Relaxed structures: Fm-3m Ir2P(100) on Fm-3m TaN(100)

5 cells of Ir2P(100) on 8 of TaN(100), with [031] along [001]; the film is strained by +0.4% and +0.4% in the plane and +0.0% along its normal. The learned potential PET-MAD placed the film on the substrate, for up to three pairs of terminations. DFT then relaxed up to 6 Å on each side of the interface, with the rest of the substrate held and the rest of the film rigid, and the same atoms of each slab alone.

The interface (50 Ir, 48 N, 25 P and 48 Ta atoms), relaxed in r2SCAN+rVV10:
171
Lattice="6.2063 6.2063 0 -6.2063 6.2063 0 0 0 40.32" pbc="T T F"
N -0.277 3.003 7.068
N 2.826 3.003 7.068
N -3.381 6.106 7.068
N -0.277 6.106 7.068
N 2.826 6.106 7.068
N 5.929 6.106 7.068
N -0.277 9.209 7.068
N 2.826 9.209 7.068
Ta 1.272 1.448 7.429
Ta -1.831 4.551 7.429
Ta 1.272 4.551 7.429
Ta 4.376 4.551 7.429
Ta -1.831 7.654 7.429
Ta 1.272 7.654 7.429
Ta 4.376 7.654 7.429
Ta 1.272 10.757 7.429
Ta -0.238 3.025 9.354
Ta 2.865 3.025 9.354
Ta -3.341 6.128 9.354
Ta -0.238 6.128 9.354
Ta 2.865 6.128 9.354
Ta 5.969 6.128 9.354
Ta -0.238 9.231 9.354
Ta 2.865 9.231 9.354
N 1.314 1.476 9.605
N -1.789 4.58 9.605
N 1.314 4.58 9.605
N 4.418 4.579 9.605
N -1.789 7.683 9.605
N 1.314 7.683 9.605
N 4.418 7.683 9.605
N 1.314 10.786 9.605
N -0.301 3.011 11.609
N 2.802 3.011 11.609
N -3.404 6.114 11.609
N -0.301 6.114 11.609
N 2.802 6.114 11.609
N 5.905 6.114 11.609
N -0.301 9.217 11.609
N 2.802 9.217 11.609
Ta 1.259 1.462 11.82
Ta -1.844 4.565 11.82
Ta 1.259 4.565 11.82
Ta 4.362 4.565 11.82
Ta -1.844 7.668 11.82
Ta 1.259 7.668 11.82
Ta 4.362 7.668 11.82
Ta 1.259 10.771 11.82
Ta -0.05 3.022 13.827
Ta -3.37 5.902 13.829
N -1.596 4.543 13.915
N 1.286 4.797 13.906
Ta 3.043 6.099 13.874
Ta 5.724 6.124 13.886
Ta -0.28 6.319 13.891
N -4.916 7.435 13.912
N 1.52 7.635 13.878
N -2.054 7.675 13.89
N 4.385 7.908 13.873
Ta -0.244 9.011 13.86
N -1.802 10.527 13.901
N 1.05 10.772 13.899
Ta 2.664 3.01 14.018
Ta 2.831 9.38 14.03
Ta 1.327 1.553 16.027
Ta -1.921 4.52 16.02
Ta 1.346 4.469 16.025
Ta 4.311 4.563 16.022
Ta 4.357 7.644 16
Ta -1.806 7.685 16.019
Ta 1.278 7.728 16.005
Ta 1.375 10.705 16.015
N -0.282 3.017 16.102
N -3.383 6.127 16.106
N -0.259 6.101 16.072
N 5.942 6.099 16.066
N -0.288 9.231 16.143
N 2.812 6.131 16.154
N 2.873 2.981 16.321
N 2.858 9.171 16.337
N 1.191 1.478 18.132
N -1.724 4.528 18.123
N 4.489 4.531 18.127
N 1.313 4.636 18.131
N -1.84 7.55 18.123
N 4.384 7.564 18.115
N 1.19 7.675 18.111
N 1.316 10.851 18.121
Ta -0.264 6.098 18.566
Ta 5.94 6.101 18.569
Ta -0.266 3.009 18.7
Ta -3.38 6.097 18.707
Ta 2.847 6.13 18.691
Ta -0.247 9.193 18.706
Ta 2.853 9.211 18.783
Ta 2.847 3.012 18.902
Ir -1.502 2.543 20.88
Ir 1.012 3.524 20.875
Ir -2.856 4.858 20.873
Ir 3.36 4.87 20.869
Ir -0.202 6.194 20.947
Ir -3.853 7.377 20.877
Ir 2.395 7.389 20.872
Ir -1.505 8.727 20.878
Ir 1.023 9.707 20.872
Ir 5.958 6.114 20.951
P 0.383 1.78 22.303
P 1.633 5.482 22.311
P -2.112 6.73 22.301
P -0.865 10.448 22.31
P 2.857 9.216 22.424
Ir -1.465 2.377 23.702
Ir 1.008 3.647 23.695
Ir -2.722 4.885 23.703
Ir 3.511 4.859 23.694
Ir -0.247 6.095 23.739
Ir 5.964 6.111 23.742
Ir 2.225 7.328 23.7
Ir -3.992 7.354 23.692
Ir -1.487 8.557 23.692
Ir 0.978 9.842 23.703
P 2.864 3.002 25.072
P -0.865 4.236 25.089
P -4.582 5.488 25.089
P 4.093 6.73 25.087
P 0.376 7.973 25.086
Ir -1.485 2.384 26.471
Ir 0.998 3.625 26.471
Ir -2.726 4.866 26.471
Ir 3.48 4.866 26.471
Ir -0.243 6.108 26.471
Ir 5.963 6.108 26.471
Ir -3.967 7.349 26.471
Ir 2.239 7.349 26.471
Ir -1.485 8.59 26.471
Ir 0.998 9.831 26.471
P 0.377 1.763 27.854
P 1.619 5.487 27.854
P -2.105 6.728 27.854
P 2.86 9.211 27.854
P -0.864 10.452 27.854
Ir -1.483 2.383 29.221
Ir 0.999 3.624 29.222
Ir -2.724 4.865 29.222
Ir 3.482 4.866 29.221
Ir -0.242 6.107 29.221
Ir 5.965 6.106 29.222
Ir -3.965 7.348 29.221
Ir 2.241 7.348 29.222
Ir -1.483 8.589 29.222
Ir 1 9.831 29.221
P 2.861 3.005 30.6
P -0.862 4.247 30.6
P -4.586 5.488 30.6
P 4.103 6.729 30.6
P 0.379 7.97 30.6
Ir -1.483 2.384 31.983
Ir 0.999 3.625 31.984
Ir -2.724 4.866 31.984
Ir 3.482 4.866 31.983
Ir -0.242 6.107 31.983
Ir 5.964 6.107 31.984
Ir -3.966 7.349 31.983
Ir 2.241 7.349 31.984
Ir -1.483 8.59 31.984
Ir 0.999 9.831 31.983
P 0.378 1.762 33.221
P 1.619 5.486 33.221
P -2.105 6.727 33.221
P 2.86 9.21 33.221
P -0.864 10.451 33.221

The strained slab of Fm-3m Ir2P(100) alone (50 Ir and 25 P atoms), relaxed in r2SCAN+rVV10:
75
Lattice="6.2063 6.2063 0 -6.2063 6.2063 0 0 0 25.6" pbc="T T F"
Ir -1.485 2.457 6.702
Ir 1.001 3.696 6.702
Ir -2.721 4.935 6.702
Ir 3.479 4.94 6.702
Ir -0.243 6.182 6.702
Ir 5.965 6.178 6.702
Ir -3.967 7.421 6.702
Ir 2.243 7.418 6.702
Ir -1.481 8.659 6.702
Ir 0.999 9.906 6.702
P 0.374 1.834 7.966
P 1.615 5.557 7.968
P -2.108 6.798 7.967
P 2.857 9.281 7.968
P -0.867 10.522 7.966
Ir -1.49 2.453 9.393
Ir 0.992 3.695 9.393
Ir -2.732 4.936 9.393
Ir 3.475 4.935 9.393
Ir -0.249 6.176 9.393
Ir 5.957 6.177 9.393
Ir -3.973 7.418 9.393
Ir 2.233 7.419 9.393
Ir -1.491 8.66 9.393
Ir 0.992 9.9 9.393
P 2.852 3.074 10.759
P -0.872 4.315 10.759
P -4.595 5.556 10.759
P 4.094 6.797 10.759
P 0.37 8.039 10.759
Ir -1.493 2.453 12.131
Ir 0.99 3.694 12.131
Ir -2.734 4.935 12.131
Ir 3.472 4.935 12.131
Ir -0.252 6.176 12.131
Ir 5.955 6.176 12.131
Ir -3.975 7.418 12.131
Ir 2.231 7.418 12.131
Ir -1.493 8.659 12.131
Ir 0.99 9.9 12.131
P 0.369 1.832 13.514
P 1.61 5.556 13.514
P -2.113 6.797 13.514
P 2.852 9.28 13.514
P -0.872 10.521 13.514
Ir -1.491 2.452 14.881
Ir 0.991 3.693 14.882
Ir -2.732 4.934 14.882
Ir 3.474 4.935 14.881
Ir -0.25 6.176 14.881
Ir 5.956 6.175 14.882
Ir -3.974 7.417 14.881
Ir 2.233 7.417 14.882
Ir -1.491 8.658 14.882
Ir 0.991 9.9 14.881
P 2.853 3.074 16.26
P -0.871 4.316 16.26
P -4.594 5.557 16.26
P 4.094 6.798 16.26
P 0.371 8.039 16.26
Ir -1.492 2.452 17.643
Ir 0.991 3.694 17.644
Ir -2.732 4.935 17.644
Ir 3.473 4.935 17.643
Ir -0.25 6.176 17.643
Ir 5.956 6.176 17.644
Ir -3.974 7.417 17.643
Ir 2.232 7.418 17.644
Ir -1.491 8.659 17.644
Ir 0.991 9.9 17.643
P 0.369 1.831 18.881
P 1.611 5.555 18.881
P -2.113 6.796 18.881
P 2.852 9.279 18.881
P -0.872 10.52 18.881
